Relaxed structures from a DFT study of a stack of SiO2 on Si(111)

They can include metastable forms and reference structures, such as a clean host or a free molecule. Learned potentials proposed many of the starting structures, and made any amorphous part.

A periodic cell (H6O85Si182), relaxed in r2SCAN:
273
Lattice="11.5491 0 0 0 13.3358 0 -0.2515 0.7446 30.4363" pbc="T T T"
Si 7.609 0.201 0.638
Si 9.536 3.625 0.552
Si 11.434 0.284 0.682
Si 1.951 3.452 0.728
Si 0.027 6.9 0.725
Si 3.748 6.933 0.73
Si 1.849 10.275 0.707
Si 5.604 10.336 0.681
Si 9.584 10.262 0.66
Si 3.776 0.389 0.768
Si 5.668 3.599 0.804
Si 7.611 6.853 0.836
Si 7.587 9.168 1.336
Si 7.641 2.462 1.382
Si 11.453 2.509 1.429
Si 1.845 12.521 1.422
Si 1.891 5.717 1.479
Si 9.605 5.807 1.475
Si 11.488 9.138 1.476
Si 3.749 9.154 1.51
Si 5.669 12.525 1.496
Si 9.538 12.473 1.468
Si 5.654 5.816 1.57
Si 3.815 2.5 1.741
Si 7.614 9.158 3.741
Si 7.642 2.471 3.775
Si 11.469 2.494 3.809
Si 1.87 5.773 3.843
Si 9.583 5.803 3.831
Si 11.475 9.142 3.829
Si 1.845 12.498 3.8
Si 9.545 12.48 3.823
Si 5.681 5.82 3.903
Si 3.772 9.152 3.856
Si 5.688 12.499 3.851
Si 3.789 2.487 4.031
Si 9.551 1.369 4.603
Si 7.638 4.696 4.592
Si 11.485 4.694 4.642
Si 1.847 8.015 4.605
Si 9.532 8.042 4.587
Si 5.709 8.058 4.623
Si 3.758 11.383 4.626
Si 7.617 11.363 4.596
Si 11.475 11.372 4.601
Si 1.821 1.363 4.651
Si 5.74 1.367 4.668
Si 3.775 4.718 4.721
Si 1.833 1.358 7.01
Si 5.728 1.362 7.013
Si 9.552 1.368 6.968
Si 3.78 4.712 7.048
Si 7.64 4.705 6.955
Si 11.485 4.701 6.992
Si 1.854 8.026 6.961
Si 9.544 8.04 6.961
Si 5.712 8.052 6.981
Si 3.769 11.377 6.988
Si 7.629 11.361 6.961
Si 11.473 11.371 6.962
Si 1.838 10.248 7.749
Si 7.642 0.239 7.771
Si 11.455 0.244 7.785
Si 3.778 0.262 7.785
Si 1.847 3.586 7.789
Si 5.725 3.594 7.765
Si 9.551 3.592 7.753
Si 3.782 6.942 7.776
Si 7.625 6.926 7.768
Si 11.475 6.931 7.756
Si 5.701 10.271 7.77
Si 9.552 10.259 7.763
Si 1.854 3.59 10.136
Si 5.735 3.594 10.111
Si 9.556 3.597 10.103
Si -0.058 6.932 10.118
Si 3.785 6.931 10.123
Si 7.628 6.93 10.137
Si 1.834 10.241 10.106
Si 5.707 10.268 10.129
Si 9.558 10.263 10.133
Si 7.636 13.575 10.124
Si 11.454 13.579 10.146
Si 3.781 0.262 10.153
Si -0.087 2.479 10.893
Si 3.803 2.511 10.895
Si 7.65 2.462 10.892
Si 1.865 5.814 10.916
Si 5.696 5.805 10.916
Si 9.566 5.824 10.888
Si -0.085 9.139 10.948
Si 3.769 9.155 10.885
Si 7.635 9.161 10.921
Si 1.84 12.457 10.888
Si 5.71 12.481 10.939
Si 9.53 12.473 10.967
Si -0.078 2.481 13.237
Si 3.82 2.538 13.243
Si 7.667 2.458 13.241
Si 9.587 5.828 13.236
Si 3.767 9.152 13.226
Si 1.834 12.44 13.235
Si 1.882 5.813 13.28
Si 5.693 5.793 13.278
Si -0.095 9.129 13.328
Si 7.643 9.165 13.286
Si 5.711 12.482 13.307
Si 9.507 12.482 13.344
Si 1.889 1.366 13.853
Si 7.668 4.692 13.943
Si 5.72 1.399 14.028
Si -0.051 4.699 14.032
Si 5.698 8.041 13.959
Si 3.77 11.355 14.035
Si 9.575 1.382 14.127
Si 1.87 8.032 14.062
Si 9.515 8.009 14.136
Si -0.116 11.368 14.078
Si 3.772 4.724 14.192
Si 7.593 11.351 14.202
Si 1.931 1.343 16.137
Si 7.699 4.657 16.258
Si 5.694 8.041 16.277
Si 5.718 1.41 16.372
Si -0.017 4.712 16.381
Si 1.885 8.036 16.418
Si 3.742 11.342 16.383
Si 11.378 11.36 16.437
Si 9.607 1.405 16.522
Si 9.479 7.943 16.533
Si 3.776 4.73 16.642
Si 7.552 11.33 16.63
Si 3.801 13.583 17.043
Si 1.769 10.274 17.111
Si 0.07 13.619 17.08
Si 1.815 3.451 17.163
Si 5.806 3.638 17.166
Si 7.451 6.789 17.168
Si -0.037 6.928 17.18
Si 7.609 13.645 17.186
Si 9.62 3.677 17.251
Si 3.854 7.048 17.321
Si 5.557 10.154 17.292
Si 9.496 10.157 17.321
H 3.756 13.618 18.523
O 1.522 2.998 18.741
O 6.919 6.468 18.723
O 1.653 10.313 18.744
O 0.543 13.789 18.662
O 7.419 0.544 18.812
O 6.154 3.868 18.773
O 9.737 3.909 18.891
O 4.135 7.437 18.927
O 5.24 9.849 18.906
O 9.568 9.93 18.969
Si 0.162 6.829 19.511
Si 1.195 1.636 19.561
Si 6.567 5.169 19.66
H 1.199 5.844 19.894
Si 4.534 8.723 19.871
O 10.243 6.288 20.046
O 0.594 8.292 20.126
O 7.983 11.668 20.059
Si 9.526 4.83 20.222
Si 1.612 9.565 20.168
Si 8.03 13.275 20.163
O 2.539 1.097 20.277
Si 8.907 10.38 20.375
O 9.541 13.791 20.357
O 7.932 4.901 20.482
O 3.138 9.187 20.543
O 0.125 1.92 20.732
O 5.308 5.374 20.669
O 5.532 8.487 21.148
O 7.988 9.244 21.058
O 1.114 10.653 21.244
Si 10.638 0.905 21.449
O 10.045 10.747 21.44
O 7.2 13.759 21.426
O 4.775 1.397 21.542
O 10.16 4.179 21.538
Si 3.177 1.47 21.705
Si -0.122 11.305 22.034
O -0.142 12.918 21.956
O 2.726 2.967 22.143
Si 6.71 9.171 22.052
Si 5.186 5.521 22.277
Si 6.034 0.88 22.4
O 1.375 6.814 22.593
O 6.305 10.647 22.587
O 10.009 1.793 22.657
O 6.633 6.112 22.67
O 3.932 6.451 22.747
Si 10.441 3.354 22.884
O 2.661 13.779 22.856
H 0.59 7.217 22.969
O 5.116 4.115 23.076
O 0.433 3.418 23.271
O 5.564 12.999 23.326
O 6.621 2.023 23.362
Si 2.001 3.391 23.537
O 7.092 8.425 23.46
Si 2.551 6.348 23.61
O -0.011 10.852 23.567
Si 6.037 11.574 23.881
Si 7.016 6.905 24.009
Si 5.999 3.28 24.137
O 9.699 4.033 24.133
O 2.457 4.815 24.084
Si 2.28 0.709 24.417
O 8.417 6.346 24.629
O 2.369 2.299 24.671
O 0.756 13.612 24.678
O 7.222 4.075 24.799
O 4.822 11.04 24.797
O 7.339 11.748 24.845
O 2.298 10.875 24.939
H 9.866 13.074 24.86
O 5.784 6.62 25.048
O 2.382 7.165 25.008
Si 0.715 10.588 24.974
Si 8.64 4.781 25.064
O 0.573 9.026 25.305
O 5.037 2.835 25.356
O 3.311 13.241 25.367
Si 3.547 11.652 25.581
Si 11.108 13.068 25.627
Si 1.475 7.944 26.094
O 0.023 11.563 26.064
Si 7.544 11.98 26.438
O 9.081 4.673 26.616
Si 5.727 6.265 26.634
O 7.524 13.55 26.821
Si 5.086 3.244 26.92
O 8.946 11.3 26.886
O 10.926 13.988 26.931
O 5.793 4.701 27.026
O 0.353 7.127 26.958
O 7.038 7.025 27.151
O 2.477 8.605 27.185
O 3.761 11.425 27.172
O 4.358 6.795 27.275
O 6.369 11.261 27.253
O 3.623 3.31 27.575
O 5.909 2.12 27.727
O 8.475 2.426 27.801
O 10.927 3.168 27.8
O 10.636 9.373 27.789
Si 7.303 1.351 27.949
O 1.553 1.767 27.91
Si 9.412 3.724 27.888
Si -0.048 1.669 28.032
Si 3.763 8.086 28.022
O 4.908 9.22 28.034
Si 5.025 10.829 27.997
O 9.472 7.051 28.085
Si 10.912 7.784 28.069
Si 9.314 10.274 28.08
O 8.072 9.239 28.243
Si 7.972 7.626 28.286
Si 2.68 2.628 28.682
O 9.213 4.449 29.328
O 7.324 0.719 29.435
O 9.473 11.112 29.45
O 11.069 1.084 29.475
O 0.018 7.609 29.528
O 3.368 7.688 29.524
O 5.074 11.361 29.511
O 3.509 1.571 29.603
O 1.98 3.808 29.569
O 7.276 7.217 29.669
H 1.615 10.973 29.651
H 5.251 4.363 29.759

A periodic cell (H6O85Si182), relaxed in HSE06:
273
Lattice="11.5491 0 0 0 13.3358 0 -0.2515 0.7446 30.4363" pbc="T T T"
Si 9.543 3.621 0.559
Si 7.607 0.209 0.657
Si 11.442 0.285 0.7
Si 0.025 6.903 0.735
Si 3.753 6.934 0.737
Si 1.849 10.281 0.734
Si 5.6 10.337 0.692
Si 9.584 10.262 0.677
Si 3.777 0.395 0.794
Si 1.956 3.456 0.752
Si 5.674 3.601 0.835
Si 7.616 6.857 0.855
Si 7.647 2.467 1.405
Si 11.458 2.509 1.446
Si 7.586 9.172 1.355
Si 1.848 12.524 1.448
Si 1.893 5.723 1.487
Si 9.608 5.804 1.485
Si 11.489 9.139 1.495
Si 3.748 9.154 1.523
Si 5.67 12.525 1.51
Si 9.539 12.476 1.476
Si 5.658 5.821 1.585
Si 3.819 2.504 1.764
Si 7.646 2.474 3.792
Si 11.469 2.496 3.822
Si 1.871 5.777 3.85
Si 9.585 5.803 3.84
Si 11.475 9.143 3.843
Si 7.614 9.161 3.755
Si 1.846 12.501 3.819
Si 9.546 12.483 3.83
Si 5.683 5.824 3.915
Si 3.773 9.153 3.867
Si 5.689 12.5 3.862
Si 3.79 2.49 4.051
Si 9.554 1.37 4.614
Si 7.639 4.7 4.601
Si 11.488 4.697 4.649
Si 1.848 8.017 4.614
Si 9.531 8.042 4.594
Si 5.71 8.061 4.634
Si 3.759 11.384 4.636
Si 7.619 11.366 4.604
Si 11.474 11.375 4.61
Si 1.821 1.365 4.664
Si 5.742 1.368 4.676
Si 3.776 4.723 4.729
Si 1.831 1.361 7.019
Si 5.728 1.363 7.018
Si 9.553 1.37 6.975
Si 7.639 4.708 6.96
Si 11.485 4.704 6.997
Si 1.853 8.028 6.967
Si 9.543 8.04 6.966
Si 5.712 8.055 6.989
Si 3.769 11.378 6.995
Si 7.63 11.363 6.966
Si 11.471 11.373 6.967
Si 3.78 4.715 7.054
Si 7.642 0.241 7.774
Si 11.455 0.246 7.789
Si 3.778 0.264 7.787
Si 1.847 3.589 7.791
Si 5.725 3.596 7.765
Si 9.551 3.594 7.754
Si 3.781 6.945 7.778
Si 7.625 6.928 7.771
Si 11.475 6.933 7.758
Si 1.836 10.25 7.751
Si 5.702 10.273 7.773
Si 9.552 10.26 7.765
Si 1.853 3.592 10.135
Si 5.734 3.595 10.107
Si 9.554 3.6 10.101
Si -0.06 6.934 10.117
Si 3.783 6.933 10.122
Si 7.626 6.931 10.136
Si 1.831 10.242 10.104
Si 5.706 10.27 10.129
Si 9.557 10.264 10.13
Si 7.634 13.577 10.123
Si 11.452 13.58 10.145
Si 3.779 0.264 10.152
Si -0.088 2.481 10.887
Si 3.802 2.513 10.889
Si 7.648 2.464 10.886
Si 1.864 5.816 10.911
Si 5.694 5.806 10.911
Si 9.565 5.826 10.885
Si -0.087 9.14 10.945
Si 3.767 9.157 10.879
Si 7.634 9.162 10.916
Si 1.839 12.458 10.884
Si 5.708 12.484 10.934
Si 9.528 12.474 10.962
Si -0.081 2.484 13.227
Si 3.82 2.54 13.235
Si 7.664 2.459 13.232
Si 9.584 5.83 13.232
Si 3.763 9.153 13.216
Si 1.831 12.441 13.228
Si 1.878 5.814 13.271
Si 5.689 5.794 13.269
Si -0.099 9.13 13.321
Si 7.641 9.165 13.276
Si 5.707 12.486 13.298
Si 9.505 12.483 13.333
Si 1.887 1.369 13.837
Si 7.665 4.693 13.932
Si 5.695 8.042 13.944
Si 5.718 1.401 14.022
Si -0.054 4.7 14.021
Si 1.867 8.032 14.049
Si 3.768 11.357 14.023
Si 9.573 1.384 14.112
Si 9.512 8.011 14.131
Si 11.43 11.369 14.068
Si 3.769 4.726 14.18
Si 7.589 11.352 14.183
Si 1.931 1.346 16.119
Si 7.693 4.657 16.245
Si 5.691 8.042 16.259
Si 5.717 1.412 16.364
Si -0.019 4.712 16.367
Si 1.879 8.036 16.401
Si 3.736 11.343 16.368
Si 11.372 11.363 16.424
Si 9.606 1.407 16.502
Si 9.474 7.946 16.526
Si 3.771 4.735 16.623
Si 7.544 11.331 16.601
Si 3.798 13.583 17.024
Si 1.815 3.451 17.148
Si 1.763 10.273 17.091
Si 0.071 13.624 17.058
Si 5.798 3.643 17.154
Si 9.616 3.678 17.231
Si 7.445 6.788 17.152
Si -0.041 6.926 17.167
Si 7.611 13.642 17.167
Si 3.852 7.053 17.303
Si 5.554 10.154 17.27
Si 9.484 10.166 17.306
H 3.745 13.619 18.503
O 0.548 0.46 18.636
O 1.529 2.994 18.724
O 6.909 6.467 18.702
O 1.65 10.302 18.722
O 7.435 0.523 18.791
O 6.134 3.881 18.76
O 9.729 3.91 18.869
O 4.138 7.446 18.904
O 5.246 9.849 18.882
O 9.536 9.963 18.953
Si 1.202 1.633 19.542
Si 0.173 6.82 19.497
Si 6.56 5.175 19.646
Si 4.542 8.729 19.85
H 1.216 5.84 19.872
O 10.263 6.268 20.039
O 0.61 8.282 20.104
Si 1.618 9.559 20.146
O 7.976 11.682 20.108
Si 9.524 4.822 20.203
Si 8.031 13.288 20.161
O 2.546 1.098 20.26
O 9.543 13.795 20.348
Si 8.9 10.387 20.376
O 7.932 4.912 20.452
O 3.146 9.194 20.517
O 0.135 1.903 20.716
O 5.315 5.376 20.673
O 5.536 8.494 21.13
O 7.987 9.245 21.05
O 1.118 10.644 21.221
Si 10.646 0.893 21.434
O 10.057 10.719 21.429
O 7.2 13.826 21.399
O 4.765 1.394 21.548
O 10.13 4.153 21.521
Si 3.168 1.466 21.695
O -0.148 12.898 21.936
Si 6.716 9.156 22.047
Si -0.115 11.287 22.018
O 2.715 2.961 22.132
Si 5.192 5.508 22.282
Si 6.03 0.881 22.394
O 10.028 1.777 22.648
O 1.394 6.824 22.592
O 6.31 10.615 22.614
O 6.639 6.086 22.68
O 3.944 6.439 22.764
O 2.646 13.777 22.842
Si 10.432 3.343 22.868
H 0.613 7.231 22.966
O 5.12 4.102 23.073
O 0.424 3.44 23.243
O 5.585 12.971 23.287
O 6.592 2.002 23.393
O 7.116 8.395 23.439
Si 1.986 3.389 23.519
O 0.012 10.835 23.548
Si 2.555 6.341 23.613
Si 6.041 11.563 23.887
Si 7.032 6.887 24.009
O 9.688 4.005 24.122
O 2.448 4.807 24.069
Si 5.988 3.275 24.151
Si 2.269 0.705 24.402
O 8.427 6.32 24.63
O 2.342 2.294 24.651
O 0.753 13.596 24.674
O 7.22 4.058 24.807
O 4.818 11.053 24.802
O 7.33 11.752 24.863
H 9.859 13.101 24.889
O 2.37 7.144 25.016
Si 0.719 10.58 24.963
O 2.298 10.877 24.954
Si 8.643 4.755 25.065
O 5.807 6.628 25.058
O 0.582 9.019 25.298
O 3.307 13.247 25.348
O 5.019 2.861 25.372
Si 3.545 11.664 25.583
Si 11.114 13.062 25.635
O 0.008 11.547 26.043
Si 1.468 7.934 26.097
Si 7.533 11.978 26.456
O 9.094 4.644 26.613
Si 5.735 6.276 26.641
O 7.509 13.542 26.848
Si 5.088 3.261 26.935
O 8.934 11.302 26.908
O 5.794 4.716 27.036
O 0.34 7.132 26.965
O 10.974 13.964 26.955
O 7.039 7.032 27.172
O 2.465 8.586 27.194
O 3.761 11.453 27.175
O 4.365 6.809 27.272
O 6.359 11.255 27.265
O 3.637 3.326 27.611
O 5.92 2.137 27.726
O 8.488 2.409 27.808
O 10.935 3.148 27.803
O 10.627 9.375 27.796
O 1.572 1.781 27.932
Si 9.423 3.705 27.893
Si 7.301 1.355 27.964
Si -0.024 1.66 28.049
Si 3.757 8.085 28.027
O 4.88 9.235 28.032
Si 5.012 10.839 28.005
O 9.469 7.053 28.096
Si 10.905 7.79 28.078
Si 9.309 10.274 28.095
Si 7.974 7.63 28.303
O 8.071 9.239 28.256
Si 2.692 2.64 28.711
O 9.226 4.423 29.336
O 7.311 0.746 29.456
O 11.098 1.084 29.494
O 0.005 7.62 29.54
O 3.382 7.686 29.533
O 9.473 11.098 29.469
O 5.069 11.355 29.523
O 3.51 1.581 29.634
O 1.988 3.816 29.596
O 7.288 7.228 29.69
H 1.611 10.988 29.679
H 5.263 4.361 29.791
